Relaxed surfaces of Sc7B10S2 (P-6m2)

Miller indices refer to the conventional cell with roughly a = 3.2 Å, c = 24.5 Å. A slab's termination, or an adsorbate's site, needn't be the most stable one. Unless it was free, the lattice is the bulk crystal's, which may come from another functional.

A (0001) slab (20 B, 4 S and 14 Sc atoms), relaxed in r2SCAN with the first 24 atoms held:
38
Lattice="3.2142 0 0 0 5.5672 0 0 0 39.3544" pbc="T T F"
Sc 0 0 12.689
Sc 1.607 2.784 12.689
B 0 1.856 14.429
B 1.607 4.639 14.429
B 1.607 0.928 14.478
B 0 3.711 14.478
Sc 0 0 16.14
Sc 1.607 2.784 16.14
S 0 1.856 17.927
S 1.607 4.639 17.927
Sc 0 0 19.713
Sc 1.607 2.784 19.713
B 1.607 0.928 21.381
B 0 1.856 21.417
B 0 3.711 21.381
B 1.607 4.639 21.417
Sc 0 0 23.17
Sc 1.607 2.784 23.17
B 1.607 0.928 24.916
B 0 1.856 24.916
B 0 3.711 24.916
B 1.607 4.639 24.916
Sc 0 0 26.662
Sc 1.607 2.784 26.662
S 1.607 4.67 7.557
Sc 1.607 2.857 9.246
Sc 0 5.507 9.22
B 1.607 0.925 10.934
B 0 1.845 10.861
B 0 3.717 10.913
B 1.607 4.646 10.993
B 1.607 0.935 28.445
B 0 1.863 28.366
B 0 3.706 28.419
B 1.607 4.627 28.5
Sc 0 0.072 30.113
Sc 1.607 2.725 30.133
S 0 1.895 31.797

A (0001) slab (10 B, 2 S and 7 Sc atoms), relaxed in r2SCAN with the first 11 atoms held:
19
Lattice="3.2142 0 0 -1.6071 2.7836 0 0 0 37.5691" pbc="T T F"
B 1.607 0.928 12.653
B 0 1.856 12.653
Sc 0 0 14.4
B 1.607 0.928 16.188
B 0 1.856 16.153
Sc 0 0 17.856
S 0 1.856 19.642
Sc 0 0 21.429
B 1.607 0.928 23.091
B 0 1.856 23.14
Sc 0 0 24.88
Sc 0 0 7.44
B 1.607 0.928 9.132
B 0 1.856 9.132
Sc 0 0 10.907
B 1.607 0.928 26.596
B 0 1.856 26.576
Sc 0 0 28.493
S 0 1.856 30.006

A (10-17) slab (50 B, 10 S and 35 Sc atoms), relaxed in r2SCAN with the first 28 atoms held:
95
Lattice="3.2142 0 0 1.6071 31.2681 0 0 0 24.364" pbc="T T F"
B 1.607 16.375 10.382
B 3.214 29.776 10.383
S 3.214 1.784 11.807
B 1.607 6.248 11.804
B 3.214 10.719 11.808
B 1.607 15.191 11.811
S 3.214 19.654 11.809
B 1.607 24.124 11.812
B 3.214 28.582 11.804
Sc 3.214 17.101 12.148
Sc 1.607 30.498 12.144
Sc 1.607 3.759 12.194
Sc 3.214 8.197 12.171
Sc 1.607 12.663 12.17
Sc 1.607 21.63 12.197
Sc 3.214 26.064 12.171
B 3.214 5.642 12.508
B 1.607 10.141 12.533
B 3.214 23.508 12.507
B 3.214 14.64 12.559
B 1.607 28.042 12.56
S 1.607 0.05 13.984
B 3.214 4.513 13.981
B 1.607 8.985 13.985
B 3.214 13.456 13.988
S 1.607 17.919 13.986
B 3.214 22.39 13.989
B 1.607 26.847 13.981
S 3.214 5.448 7.222
S 3.214 23.335 7.227
Sc 3.214 2.704 7.633
Sc 3.214 20.565 7.635
B 1.607 0.862 7.674
B 1.607 9.764 7.744
B 1.607 18.717 7.672
Sc 1.607 7.288 7.788
Sc 3.214 11.629 7.823
B 3.214 14.194 7.752
Sc 1.607 16.085 7.811
Sc 1.607 25.173 7.792
B 1.607 27.658 7.751
Sc 3.214 29.52 7.805
B 3.214 0.279 8.236
B 3.214 9.171 8.235
B 1.607 13.611 8.246
B 3.214 18.133 8.231
B 3.214 27.065 8.25
S 1.607 3.526 9.518
S 1.607 21.393 9.513
B 3.214 7.961 9.645
B 3.214 16.918 9.635
B 1.607 30.33 9.639
B 1.607 12.406 9.665
B 3.214 25.848 9.654
Sc 3.214 5.499 9.91
Sc 3.214 23.377 9.908
Sc 1.607 0.959 10.012
Sc 1.607 18.826 10.009
Sc 1.607 9.913 10.068
Sc 3.214 14.394 10.072
Sc 1.607 27.802 10.073
B 1.607 7.348 10.322
B 1.607 25.226 10.328
B 3.214 11.861 10.381
Sc 3.214 2.035 14.308
Sc 1.607 6.452 14.273
Sc 3.214 10.927 14.275
Sc 3.214 19.901 14.305
Sc 1.607 24.31 14.275
Sc 1.607 15.373 14.429
Sc 3.214 28.767 14.429
B 1.607 3.917 14.664
B 3.214 8.44 14.69
B 1.607 12.936 14.722
B 1.607 21.776 14.657
B 3.214 26.324 14.72
B 1.607 2.758 16.094
B 3.214 7.23 16.103
B 1.607 20.614 16.089
B 3.214 25.048 16.134
B 1.607 11.661 16.152
Sc 3.214 13.488 16.446
Sc 1.607 26.878 16.442
Sc 3.214 4.749 16.526
Sc 1.607 9.188 16.527
S 3.214 16.032 16.514
Sc 3.214 22.571 16.532
S 1.607 29.427 16.514
Sc 1.607 0.338 16.613
B 3.214 2.128 16.603
B 1.607 6.64 16.595
B 3.214 11.061 16.61
Sc 1.607 18.2 16.612
B 3.214 19.982 16.599
B 1.607 24.447 16.603
